Relaxed structures from a DFT study of a vacancy of N at the 180° domain wall on (21-30) in wurtzite GaN

They can include metastable forms and reference structures, such as a clean host or a free molecule. Learned potentials proposed many of the starting structures, and made any amorphous part.

The defect with the wall at one place (Ga108N107, charge +1), relaxed in r2SCAN+rVV10:
215
Lattice="10.3488 0 0 0 8.4054 0 -0.0001 2.9988 28.1843" pbc="T T T"
N 2.776 0.242 0.387
N 7.951 0.241 0.386
Ga 4.752 0.259 0.402
Ga 9.926 0.258 0.4
N 0.187 2.03 0.735
Ga 2.164 2.012 0.746
N 5.363 2.03 0.739
Ga 7.339 2.011 0.747
N 2.772 5.655 1.437
N 7.947 5.654 1.437
Ga 4.752 5.66 1.454
Ga 9.926 5.659 1.453
N 0.204 7.45 1.756
Ga 2.144 7.441 1.751
N 5.379 7.45 1.757
Ga 7.318 7.44 1.751
N 2.788 2.648 2.452
Ga 4.73 2.648 2.452
N 7.963 2.648 2.453
Ga 9.905 2.647 2.45
N 0.202 4.44 2.8
Ga 2.145 4.445 2.795
N 5.376 4.44 2.801
Ga 7.319 4.445 2.795
N 2.783 8.05 3.487
N 7.958 8.049 3.487
Ga 4.731 8.053 3.498
Ga 9.905 8.053 3.497
N 0.197 1.447 3.838
Ga 2.146 1.442 3.841
N 5.371 1.447 3.839
Ga 7.32 1.442 3.841
N 2.784 5.044 4.53
Ga 4.732 5.045 4.537
N 7.959 5.044 4.53
Ga 9.906 5.045 4.537
N 0.197 6.846 4.875
Ga 2.147 6.847 4.874
N 5.372 6.846 4.875
Ga 7.322 6.846 4.874
N 2.784 2.044 5.574
Ga 4.735 2.044 5.576
N 7.959 2.044 5.574
Ga 9.909 2.044 5.576
N 0.197 3.846 5.92
Ga 2.144 3.846 5.913
N 5.371 3.846 5.919
Ga 7.319 3.845 5.913
N 2.784 7.444 6.611
Ga 4.732 7.449 6.608
N 7.958 7.444 6.61
Ga 9.907 7.448 6.609
N 0.196 0.841 6.964
Ga 2.143 0.837 6.953
N 5.37 0.841 6.963
Ga 7.318 0.837 6.952
N 7.963 4.45 7.649
N 2.788 4.45 7.649
Ga 4.731 4.445 7.655
Ga 9.906 4.445 7.656
N 0.2 6.242 7.997
Ga 2.142 6.243 7.998
N 5.375 6.242 7.996
Ga 7.317 6.243 7.998
N 2.791 1.44 8.694
Ga 4.73 1.45 8.7
N 7.966 1.44 8.693
Ga 9.905 1.449 8.701
N 0.184 3.236 9.014
Ga 2.164 3.231 8.997
N 5.358 3.236 9.012
Ga 7.338 3.231 8.995
N 2.775 6.862 9.711
Ga 4.751 6.88 9.703
N 7.95 6.861 9.71
Ga 9.926 6.879 9.704
Ga 7.338 8.632 10.049
N 0.187 8.649 10.068
Ga 2.163 8.632 10.051
N 5.363 8.649 10.063
N 2.228 3.842 10.848
N 7.403 3.842 10.847
Ga 0.253 3.859 10.848
Ga 5.427 3.859 10.846
Ga 2.84 5.612 11.191
N 4.816 5.63 11.198
Ga 8.014 5.612 11.191
N 9.991 5.631 11.201
Ga 0.254 9.26 11.905
N 2.233 9.255 11.9
Ga 5.428 9.261 11.9
N 7.409 9.254 11.898
Ga 2.864 2.636 12.196
N 4.802 2.646 12.217
Ga 8.037 2.635 12.195
N 9.977 2.645 12.221
Ga 0.279 6.249 12.898
Ga 5.452 6.249 12.895
N 2.22 6.25 12.913
N 7.395 6.25 12.912
Ga 2.864 8.046 13.243
Ga 8.037 8.046 13.242
N 4.807 8.042 13.263
N 9.982 8.041 13.274
Ga 0.28 3.249 13.943
N 2.226 3.245 13.948
Ga 5.454 3.249 13.941
N 7.401 3.244 13.947
Ga 2.867 5.042 14.283
N 4.814 5.048 14.296
Ga 8.037 5.042 14.283
N 9.987 5.047 14.301
N 2.227 8.646 14.996
Ga 5.453 8.649 14.983
N 7.403 8.646 14.993
Ga 0.283 8.652 14.991
Ga 2.867 2.045 15.322
N 4.815 2.044 15.334
Ga 8.036 2.044 15.322
N 9.988 2.047 15.344
Ga 0.286 5.641 16.015
N 2.229 5.646 16.028
Ga 5.451 5.645 16.017
N 7.401 5.646 16.027
Ga 2.868 7.444 16.365
N 4.817 7.448 16.381
Ga 8.037 7.443 16.359
N 9.989 7.437 16.399
Ga 0.287 2.641 17.062
N 2.23 2.645 17.071
Ga 5.452 2.643 17.058
N 7.405 2.644 17.069
Ga 2.868 4.447 17.404
N 4.818 4.446 17.418
Ga 8.038 4.444 17.398
N 9.99 4.456 17.428
N 2.219 8.042 18.118
Ga 5.456 8.047 18.102
N 7.427 8.045 18.111
Ga 0.285 8.05 18.102
N 4.82 9.844 18.451
N 9.991 9.835 18.464
Ga 2.871 9.854 18.452
Ga 8.038 9.858 18.452
Ga 5.456 5.046 19.142
Ga 0.283 5.05 19.143
N 2.218 5.062 19.146
N 7.426 5.053 19.144
Ga 2.886 6.849 19.491
N 4.828 6.848 19.491
Ga 8.017 6.848 19.49
Ga 0.291 10.46 20.182
N 2.233 10.457 20.183
Ga 5.452 10.45 20.185
N 7.405 10.454 20.183
N 4.819 3.849 20.525
Ga 8.039 3.845 20.54
Ga 2.871 3.851 20.537
N 9.99 3.866 20.524
N 2.219 7.447 21.209
Ga 5.456 7.448 21.227
N 7.427 7.447 21.216
Ga 0.286 7.454 21.231
N 9.991 9.245 21.547
N 4.819 9.246 21.567
Ga 2.87 9.256 21.573
Ga 8.038 9.259 21.574
Ga 0.287 4.443 22.271
N 2.231 4.446 22.26
Ga 5.452 4.444 22.269
N 7.402 4.446 22.26
Ga 2.869 6.243 22.616
N 4.818 6.25 22.602
Ga 8.038 6.24 22.62
N 9.989 6.248 22.582
Ga 0.282 9.846 23.314
N 2.228 9.846 23.298
Ga 5.451 9.848 23.314
N 7.403 9.846 23.299
N 4.816 3.245 23.644
N 9.989 3.242 23.636
Ga 2.87 3.243 23.653
Ga 8.039 3.243 23.652
N 2.227 6.844 24.334
Ga 5.452 6.849 24.349
N 7.402 6.844 24.336
Ga 0.283 6.852 24.346
Ga 2.87 8.642 24.692
N 4.815 8.646 24.688
Ga 8.04 8.642 24.692
N 9.988 8.645 24.681
Ga 0.278 3.841 25.39
N 2.22 3.848 25.372
Ga 5.451 3.844 25.394
N 7.395 3.848 25.373
Ga 2.867 5.641 25.737
N 4.808 5.641 25.721
Ga 8.039 5.641 25.737
N 9.983 5.641 25.709
N 2.216 9.244 26.416
N 7.391 9.244 26.416
Ga 0.277 9.255 26.438
Ga 5.451 9.255 26.44
Ga 2.842 11.035 26.735
N 4.822 11.04 26.737
Ga 8.015 11.034 26.735
N 9.995 11.04 26.733
Ga 0.254 6.277 27.438
N 2.229 6.26 27.433
Ga 5.428 6.278 27.443
N 7.405 6.259 27.435
Ga 2.841 8.031 27.788
N 4.816 8.047 27.787
Ga 8.014 8.03 27.788
N 9.99 8.047 27.784

The defect with the wall at one place (Ga108N107, charge +1), relaxed in r2SCAN+rVV10:
215
Lattice="10.3488 0 0 0 8.4054 0 -0.0001 2.9988 28.1843" pbc="T T T"
N 2.787 0.241 0.396
N 7.962 0.241 0.397
Ga 4.762 0.259 0.395
Ga 9.937 0.259 0.398
Ga 2.175 2.011 0.74
N 5.373 2.03 0.747
Ga 7.349 2.011 0.741
N 0.199 2.03 0.75
N 2.78 5.653 1.447
Ga 4.761 5.66 1.449
N 7.956 5.654 1.449
Ga 9.935 5.659 1.454
Ga 2.152 7.44 1.744
Ga 7.325 7.44 1.745
N 0.212 7.45 1.771
N 5.386 7.45 1.766
Ga 4.736 2.649 2.444
Ga 9.909 2.648 2.447
N 2.794 2.649 2.461
N 7.968 2.649 2.462
N 0.206 4.441 2.824
Ga 2.151 4.445 2.791
N 5.381 4.441 2.812
Ga 7.324 4.445 2.792
N 2.787 8.049 3.496
N 7.962 8.049 3.498
Ga 4.734 8.054 3.49
Ga 9.908 8.053 3.493
Ga 2.15 1.441 3.832
N 5.374 1.447 3.845
Ga 7.321 1.441 3.832
N 0.201 1.447 3.85
N 2.784 5.045 4.543
Ga 4.734 5.048 4.533
N 7.96 5.045 4.546
Ga 9.904 5.051 4.54
Ga 2.151 6.849 4.871
N 5.372 6.849 4.883
Ga 7.321 6.849 4.872
N 0.199 6.851 4.894
N 2.785 2.045 5.577
Ga 4.736 2.044 5.567
N 7.957 2.045 5.577
Ga 9.901 2.041 5.565
N 0.198 3.836 5.95
Ga 2.149 3.842 5.909
N 5.37 3.847 5.93
Ga 7.319 3.843 5.914
N 2.781 7.449 6.618
Ga 4.734 7.448 6.608
N 7.957 7.449 6.621
Ga 9.9 7.446 6.612
Ga 2.148 0.844 6.947
N 5.369 0.846 6.967
Ga 7.318 0.846 6.953
N 0.196 0.856 6.978
N 2.76 4.445 7.66
Ga 4.732 4.447 7.651
N 7.967 4.441 7.667
Ga 9.9 4.449 7.652
N 0.196 6.234 8.013
N 5.367 6.244 8.001
Ga 2.148 6.258 8.002
Ga 7.315 6.253 8.002
Ga 4.732 1.445 8.692
Ga 9.902 1.449 8.694
N 2.761 1.452 8.694
N 7.967 1.46 8.696
Ga 2.177 3.248 9.04
N 5.358 3.247 9.041
Ga 7.301 3.249 9.041
Ga 4.734 6.849 9.735
N 2.782 6.854 9.732
N 7.954 6.856 9.732
Ga 9.896 6.859 9.732
Ga 2.148 8.65 10.089
N 0.197 8.671 10.073
N 5.367 8.654 10.074
Ga 7.316 8.655 10.086
N 2.761 3.847 10.766
Ga 4.732 3.848 10.777
N 7.968 3.846 10.758
Ga 9.903 3.852 10.775
N 0.196 5.644 11.096
N 5.369 5.645 11.116
Ga 2.148 5.659 11.124
Ga 7.318 5.655 11.122
Ga 4.735 9.249 11.819
Ga 9.9 9.247 11.82
N 2.785 9.251 11.809
N 7.957 9.251 11.809
N 0.198 2.648 12.13
Ga 2.149 2.64 12.17
N 5.37 2.649 12.152
Ga 7.319 2.643 12.165
N 2.785 6.246 12.848
N 7.96 6.245 12.847
Ga 4.737 6.247 12.864
Ga 9.906 6.244 12.863
N 0.199 8.046 13.185
Ga 2.149 8.047 13.202
N 5.372 8.05 13.193
Ga 7.318 8.047 13.202
N 2.786 3.243 13.885
Ga 4.736 3.248 13.899
N 7.961 3.243 13.883
Ga 9.906 3.252 13.894
N 0.201 5.044 14.231
Ga 2.148 5.041 14.242
N 5.373 5.045 14.238
Ga 7.319 5.042 14.242
Ga 4.737 8.648 14.943
Ga 9.911 8.646 14.94
N 2.794 8.653 14.922
N 7.969 8.652 14.922
N 0.206 2.04 15.258
Ga 2.149 2.04 15.287
N 5.381 2.04 15.27
Ga 7.322 2.04 15.286
N 2.799 5.643 15.965
N 7.974 5.643 15.965
Ga 4.738 5.654 15.99
Ga 9.912 5.654 15.988
N 0.194 7.439 16.283
Ga 2.174 7.433 16.284
N 5.368 7.44 16.287
Ga 7.347 7.434 16.284
N 2.785 2.658 16.984
Ga 4.762 2.677 16.992
N 7.961 2.659 16.983
Ga 9.936 2.677 16.987
N 0.2 4.446 17.333
Ga 2.175 4.429 17.337
N 5.374 4.447 17.337
Ga 7.349 4.429 17.337
N 2.239 8.044 18.12
N 7.415 8.045 18.12
Ga 0.264 8.061 18.134
Ga 5.439 8.062 18.136
Ga 2.852 9.813 18.48
N 4.828 9.834 18.473
Ga 8.027 9.815 18.479
N 10.004 9.834 18.468
Ga 0.265 5.057 19.186
N 2.244 5.052 19.17
Ga 5.44 5.058 19.188
N 7.42 5.053 19.171
Ga 2.873 6.838 19.484
N 4.812 6.848 19.491
Ga 8.047 6.839 19.484
N 9.987 6.848 19.49
Ga 0.287 10.451 20.184
N 2.229 10.451 20.186
Ga 5.461 10.451 20.185
N 7.404 10.452 20.186
Ga 2.872 3.843 20.528
N 4.815 3.838 20.535
Ga 8.047 3.843 20.528
N 9.99 3.838 20.534
N 2.234 7.447 21.22
N 7.408 7.447 21.221
Ga 0.286 7.451 21.231
Ga 5.461 7.451 21.231
Ga 2.872 9.245 21.575
Ga 8.046 9.245 21.575
N 9.995 9.25 21.572
N 4.82 9.25 21.573
Ga 0.285 4.443 22.27
N 2.233 4.442 22.264
Ga 5.46 4.443 22.271
N 7.407 4.442 22.264
Ga 2.869 6.244 22.608
N 4.82 6.244 22.609
Ga 8.044 6.245 22.608
N 9.994 6.244 22.609
Ga 0.282 9.847 23.309
N 2.232 9.847 23.308
Ga 5.457 9.847 23.309
N 7.407 9.847 23.308
Ga 2.873 3.243 23.646
Ga 8.047 3.244 23.647
N 4.82 3.244 23.653
N 9.995 3.244 23.653
Ga 0.284 6.846 24.342
N 2.233 6.842 24.344
Ga 5.459 6.847 24.342
N 7.407 6.842 24.344
Ga 2.874 8.64 24.686
N 4.821 8.645 24.697
Ga 8.048 8.64 24.687
N 9.995 8.645 24.698
Ga 0.285 3.843 25.389
N 2.228 3.848 25.382
Ga 5.459 3.843 25.389
N 7.403 3.848 25.383
Ga 2.874 5.641 25.732
N 4.816 5.64 25.73
Ga 8.049 5.641 25.732
N 9.991 5.64 25.731
N 2.225 9.243 26.426
N 7.4 9.244 26.427
Ga 0.286 9.253 26.435
Ga 5.461 9.253 26.434
Ga 2.853 11.034 26.729
N 4.832 11.039 26.746
Ga 8.027 11.034 26.73
N 10.007 11.04 26.748
Ga 0.264 6.278 27.438
N 2.24 6.258 27.444
Ga 5.439 6.278 27.436
N 7.416 6.259 27.445
Ga 2.852 8.03 27.782
N 4.827 8.047 27.797
Ga 8.027 8.03 27.784
N 10.003 8.047 27.802

The defect with the wall at one place (Ga108N107, charge +1), relaxed in r2SCAN+rVV10:
215
Lattice="10.3488 0 0 0 8.4054 0 -0.0001 2.9988 28.1843" pbc="T T T"
N 2.779 0.242 0.39
N 7.954 0.242 0.39
Ga 4.754 0.259 0.397
Ga 9.929 0.259 0.397
N 0.191 2.03 0.743
Ga 2.167 2.012 0.743
N 5.365 2.03 0.743
Ga 7.341 2.011 0.743
N 2.774 5.655 1.441
N 7.949 5.655 1.441
Ga 4.754 5.66 1.45
Ga 9.928 5.66 1.451
Ga 2.145 7.441 1.747
Ga 7.32 7.441 1.747
N 0.206 7.451 1.762
N 5.381 7.451 1.761
Ga 4.731 2.648 2.448
Ga 9.906 2.648 2.449
N 2.789 2.649 2.457
N 7.964 2.649 2.457
N 0.203 4.441 2.805
Ga 2.146 4.446 2.791
N 5.377 4.441 2.804
Ga 7.321 4.446 2.791
N 7.959 8.05 3.492
N 2.784 8.05 3.492
Ga 4.732 8.054 3.494
Ga 9.906 8.054 3.495
N 0.198 1.447 3.845
Ga 2.146 1.443 3.838
N 5.372 1.448 3.843
Ga 7.321 1.443 3.837
N 2.785 5.045 4.534
Ga 4.732 5.046 4.532
N 7.96 5.045 4.534
Ga 9.907 5.046 4.534
N 0.198 6.847 4.883
Ga 2.148 6.847 4.871
N 5.372 6.847 4.879
Ga 7.323 6.847 4.871
N 2.784 2.046 5.578
Ga 4.735 2.045 5.571
N 7.96 2.045 5.577
Ga 9.909 2.045 5.573
N 0.197 3.848 5.926
Ga 2.145 3.847 5.909
N 5.372 3.847 5.922
Ga 7.319 3.846 5.908
N 2.784 7.444 6.616
Ga 4.733 7.45 6.604
N 7.959 7.444 6.615
Ga 9.907 7.449 6.608
Ga 2.144 0.838 6.949
Ga 7.317 0.837 6.947
N 0.197 0.842 6.969
N 5.37 0.842 6.965
Ga 4.732 4.447 7.651
Ga 9.905 4.447 7.654
N 2.788 4.453 7.652
N 7.963 4.451 7.652
N 0.2 6.244 8.01
Ga 2.143 6.245 7.997
N 5.375 6.244 8.001
Ga 7.317 6.243 7.994
N 2.791 1.442 8.696
N 7.966 1.44 8.694
Ga 4.731 1.451 8.695
Ga 9.904 1.452 8.697
N 0.184 3.238 9.018
Ga 2.166 3.232 8.99
N 5.357 3.237 9.013
Ga 7.335 3.23 8.989
N 2.775 6.863 9.717
Ga 4.752 6.884 9.7
N 7.953 6.86 9.716
Ga 9.924 6.889 9.706
Ga 2.167 8.637 10.049
Ga 7.338 8.634 10.045
N 0.188 8.656 10.075
N 5.365 8.652 10.065
N 2.232 3.845 10.847
N 7.404 3.841 10.845
Ga 0.262 3.857 10.844
Ga 5.426 3.859 10.842
Ga 2.846 5.611 11.188
N 4.823 5.634 11.201
Ga 8.01 5.608 11.184
N 9.987 5.622 11.221
Ga 0.264 9.264 11.907
N 2.236 9.26 11.902
Ga 5.43 9.262 11.898
N 7.415 9.256 11.897
Ga 2.866 2.642 12.195
N 4.806 2.648 12.22
Ga 8.037 2.636 12.189
N 9.98 2.661 12.234
N 2.216 6.248 12.918
Ga 5.457 6.25 12.899
N 7.42 6.247 12.915
Ga 0.292 6.264 12.884
Ga 8.037 8.057 13.25
N 4.814 8.04 13.257
N 9.984 8.031 13.27
Ga 2.872 8.056 13.25
N 2.216 3.265 13.946
Ga 5.457 3.251 13.947
N 7.425 3.252 13.943
Ga 0.28 3.265 13.954
Ga 2.886 5.048 14.293
Ga 8.017 5.044 14.293
N 4.827 5.05 14.292
Ga 0.292 8.659 14.988
N 2.232 8.656 14.984
Ga 5.454 8.65 14.99
N 7.404 8.652 14.985
N 4.817 2.049 15.324
Ga 8.036 2.044 15.339
Ga 2.867 2.052 15.335
N 9.989 2.065 15.325
Ga 0.284 5.65 16.029
N 2.218 5.647 16.009
Ga 5.455 5.648 16.027
N 7.426 5.646 16.017
N 9.99 7.443 16.348
N 4.818 7.445 16.368
Ga 2.868 7.456 16.374
Ga 8.038 7.458 16.375
Ga 0.287 2.642 17.073
N 2.23 2.645 17.062
Ga 5.451 2.644 17.07
N 7.402 2.644 17.062
Ga 2.868 4.443 17.416
N 4.817 4.45 17.403
Ga 8.037 4.439 17.421
N 9.989 4.447 17.384
Ga 0.283 8.044 18.112
N 2.228 8.045 18.098
Ga 5.453 8.047 18.113
N 7.403 8.045 18.099
N 4.815 9.848 18.446
N 9.988 9.844 18.438
Ga 2.868 9.847 18.458
Ga 8.037 9.847 18.458
Ga 0.282 5.05 19.148
N 2.228 5.046 19.134
N 7.402 5.046 19.137
Ga 5.451 5.047 19.151
Ga 2.868 6.847 19.497
N 4.815 6.847 19.487
Ga 8.038 6.846 19.497
N 9.988 6.845 19.481
Ga 0.278 10.445 20.188
N 2.226 10.447 20.179
Ga 5.451 10.448 20.191
N 7.401 10.447 20.18
Ga 2.865 3.843 20.534
N 4.813 3.844 20.524
Ga 8.037 3.843 20.534
N 9.987 3.843 20.513
Ga 0.277 7.446 21.229
N 2.225 7.446 21.218
Ga 5.451 7.447 21.231
N 7.4 7.446 21.219
Ga 2.864 9.246 21.576
N 4.813 9.248 21.568
Ga 8.037 9.246 21.576
N 9.987 9.247 21.564
Ga 0.276 4.443 22.263
N 2.224 4.444 22.256
Ga 5.45 4.444 22.268
N 7.4 4.444 22.257
Ga 2.863 6.244 22.614
N 4.812 6.244 22.607
Ga 8.037 6.244 22.614
N 9.986 6.243 22.603
Ga 0.274 9.847 23.31
N 2.224 9.847 23.302
Ga 5.449 9.847 23.312
N 7.399 9.847 23.302
Ga 2.865 3.243 23.648
N 4.812 3.245 23.646
Ga 8.039 3.243 23.648
N 9.986 3.245 23.642
Ga 0.276 6.846 24.344
N 2.224 6.842 24.339
Ga 5.45 6.847 24.346
N 7.399 6.842 24.34
Ga 2.865 8.641 24.689
N 4.812 8.645 24.69
Ga 8.04 8.641 24.689
N 9.987 8.644 24.689
Ga 0.276 3.844 25.388
N 2.219 3.848 25.375
Ga 5.45 3.844 25.39
N 7.394 3.848 25.375
Ga 2.865 5.641 25.735
N 4.808 5.64 25.726
Ga 8.04 5.641 25.735
N 9.982 5.64 25.724
N 2.216 9.244 26.42
N 7.391 9.244 26.42
Ga 0.277 9.254 26.434
Ga 5.451 9.254 26.435
Ga 2.843 11.035 26.731
N 4.822 11.04 26.74
Ga 8.017 11.035 26.731
N 9.997 11.04 26.738
Ga 0.255 6.277 27.439
N 2.231 6.259 27.439
Ga 5.43 6.278 27.439
N 7.406 6.259 27.439
Ga 2.842 8.031 27.784
N 4.818 8.048 27.791
Ga 8.017 8.031 27.784
N 9.992 8.048 27.791

The defect with the wall at one place (Ga108N107, charge +1), relaxed in r2SCAN+rVV10:
215
Lattice="10.3488 0 0 0 8.4054 0 -0.0001 2.9988 28.1843" pbc="T T T"
N 2.778 0.241 0.391
N 7.953 0.241 0.39
Ga 4.754 0.259 0.398
Ga 9.928 0.258 0.398
N 0.19 2.03 0.742
Ga 2.166 2.011 0.743
N 5.365 2.03 0.742
Ga 7.341 2.011 0.742
N 2.773 5.655 1.442
N 7.948 5.654 1.441
Ga 4.753 5.66 1.451
Ga 9.928 5.66 1.451
Ga 2.145 7.44 1.749
Ga 7.319 7.44 1.747
N 0.205 7.45 1.763
N 5.38 7.45 1.762
Ga 4.73 2.648 2.447
Ga 9.905 2.647 2.448
N 2.788 2.648 2.457
N 7.963 2.649 2.455
N 0.202 4.441 2.806
Ga 2.145 4.445 2.793
N 5.376 4.441 2.806
Ga 7.32 4.445 2.792
N 2.783 8.048 3.494
N 7.958 8.049 3.491
Ga 4.73 8.053 3.495
Ga 9.905 8.052 3.497
N 0.197 1.446 3.842
Ga 2.145 1.442 3.837
N 5.371 1.446 3.84
Ga 7.319 1.442 3.835
N 2.783 5.044 4.537
Ga 4.73 5.046 4.534
N 7.958 5.044 4.535
Ga 9.905 5.045 4.535
N 0.196 6.846 4.886
Ga 2.147 6.846 4.875
N 5.37 6.847 4.882
Ga 7.321 6.846 4.871
N 2.783 2.044 5.575
Ga 4.732 2.043 5.568
N 7.958 2.044 5.573
Ga 9.906 2.042 5.569
N 0.195 3.844 5.925
Ga 2.144 3.845 5.915
N 5.37 3.844 5.923
Ga 7.319 3.844 5.912
N 2.781 7.445 6.622
Ga 4.731 7.447 6.611
N 7.957 7.445 6.616
Ga 9.907 7.444 6.616
Ga 2.142 0.842 6.949
Ga 7.316 0.841 6.945
N 0.194 0.842 6.965
N 5.368 0.844 6.961
Ga 4.729 4.447 7.645
Ga 9.903 4.446 7.647
N 2.781 4.442 7.658
N 7.955 4.442 7.655
N 0.192 6.243 8.02
Ga 2.14 6.24 7.994
N 5.365 6.245 8.008
Ga 7.312 6.24 7.984
N 2.785 1.447 8.694
Ga 4.728 1.443 8.689
N 7.96 1.446 8.688
Ga 9.902 1.44 8.691
N 0.199 3.237 9.04
Ga 2.142 3.241 9.037
N 5.37 3.24 9.04
Ga 7.31 3.237 9.028
N 2.782 6.84 9.749
N 7.961 6.845 9.731
Ga 4.724 6.853 9.738
Ga 9.896 6.855 9.748
Ga 2.162 8.635 10.035
Ga 7.33 8.634 10.028
N 0.179 8.64 10.062
N 5.352 8.639 10.053
Ga 4.749 3.879 10.741
N 7.947 3.853 10.746
Ga 9.919 3.871 10.732
N 2.77 3.863 10.757
N 0.168 5.638 11.135
Ga 2.147 5.629 11.1
N 5.368 5.648 11.106
Ga 7.339 5.625 11.071
Ga 0.258 9.249 11.892
N 2.227 9.246 11.893
N 7.402 9.245 11.884
Ga 5.421 9.261 11.883
Ga 2.84 2.613 12.229
N 4.819 2.631 12.241
Ga 8.009 2.607 12.22
N 9.989 2.631 12.246
Ga 5.434 6.259 12.935
N 7.44 6.252 12.924
Ga 0.228 6.219 12.984
N 2.205 6.247 12.959
Ga 2.86 8.04 13.244
Ga 8.038 8.052 13.238
N 4.803 8.043 13.252
N 9.977 8.029 13.27
Ga 0.286 3.244 13.928
Ga 5.459 3.25 13.937
N 7.424 3.261 13.945
N 2.212 3.267 13.951
N 4.823 5.043 14.293
Ga 2.886 5.05 14.288
Ga 8.029 5.053 14.27
Ga 0.294 8.668 14.982
N 2.234 8.661 14.983
Ga 5.455 8.656 14.984
N 7.404 8.658 14.977
Ga 8.039 2.047 15.339
Ga 2.874 2.051 15.34
N 4.822 2.054 15.326
N 9.991 2.076 15.325
N 2.228 5.648 16.015
Ga 5.466 5.649 16.026
N 7.439 5.646 16.005
Ga 0.305 5.673 16.064
N 9.993 7.455 16.35
N 4.825 7.446 16.363
Ga 2.876 7.461 16.37
Ga 8.039 7.462 16.367
Ga 0.293 2.647 17.07
N 2.236 2.65 17.063
Ga 5.457 2.646 17.069
N 7.407 2.649 17.061
Ga 2.877 4.445 17.42
Ga 8.042 4.445 17.416
N 4.826 4.452 17.402
N 9.994 4.453 17.384
N 2.234 8.049 18.097
Ga 5.458 8.05 18.11
N 7.409 8.048 18.095
Ga 0.289 8.054 18.115
N 4.821 9.851 18.445
N 9.993 9.852 18.438
Ga 2.873 9.85 18.459
Ga 8.041 9.85 18.456
N 2.233 5.049 19.137
N 7.408 5.049 19.134
Ga 5.458 5.05 19.151
Ga 0.288 5.054 19.152
Ga 2.873 6.85 19.497
N 4.82 6.85 19.485
Ga 8.043 6.85 19.495
N 9.993 6.85 19.48
Ga 0.282 10.449 20.189
N 2.23 10.45 20.179
N 7.405 10.45 20.178
Ga 5.456 10.45 20.191
Ga 2.869 3.845 20.535
N 4.818 3.847 20.523
Ga 8.041 3.846 20.532
N 9.991 3.847 20.514
Ga 0.281 7.45 21.23
N 2.229 7.448 21.218
Ga 5.455 7.449 21.23
N 7.404 7.448 21.217
Ga 2.867 9.249 21.577
N 4.816 9.25 21.567
Ga 8.041 9.249 21.576
N 9.99 9.25 21.564
Ga 0.279 4.446 22.265
N 2.227 4.446 22.256
Ga 5.453 4.446 22.268
N 7.403 4.446 22.256
Ga 2.866 6.246 22.614
N 4.815 6.247 22.605
Ga 8.04 6.246 22.613
N 9.989 6.246 22.603
Ga 0.277 9.849 23.31
N 2.227 9.848 23.302
Ga 5.451 9.849 23.312
N 7.401 9.848 23.302
Ga 2.867 3.245 23.649
N 4.814 3.247 23.645
Ga 8.041 3.245 23.648
N 9.988 3.247 23.642
Ga 0.278 6.848 24.344
N 2.226 6.844 24.339
Ga 5.452 6.848 24.345
N 7.401 6.843 24.339
Ga 2.867 8.642 24.689
N 4.814 8.646 24.69
Ga 8.041 8.642 24.689
N 9.988 8.646 24.688
Ga 0.277 3.845 25.389
N 2.22 3.849 25.375
Ga 5.451 3.845 25.39
N 7.395 3.849 25.375
Ga 2.866 5.642 25.735
N 4.808 5.641 25.725
Ga 8.041 5.642 25.734
N 9.983 5.641 25.724
N 2.217 9.245 26.42
N 7.391 9.245 26.42
Ga 0.278 9.254 26.435
Ga 5.452 9.255 26.436
Ga 2.843 11.035 26.732
N 4.823 11.041 26.74
Ga 8.018 11.035 26.731
N 9.998 11.041 26.739
Ga 0.255 6.278 27.439
N 2.232 6.26 27.439
Ga 5.43 6.279 27.439
N 7.406 6.26 27.438
Ga 2.842 8.031 27.785
N 4.818 8.048 27.791
Ga 8.017 8.031 27.784
N 9.993 8.048 27.791
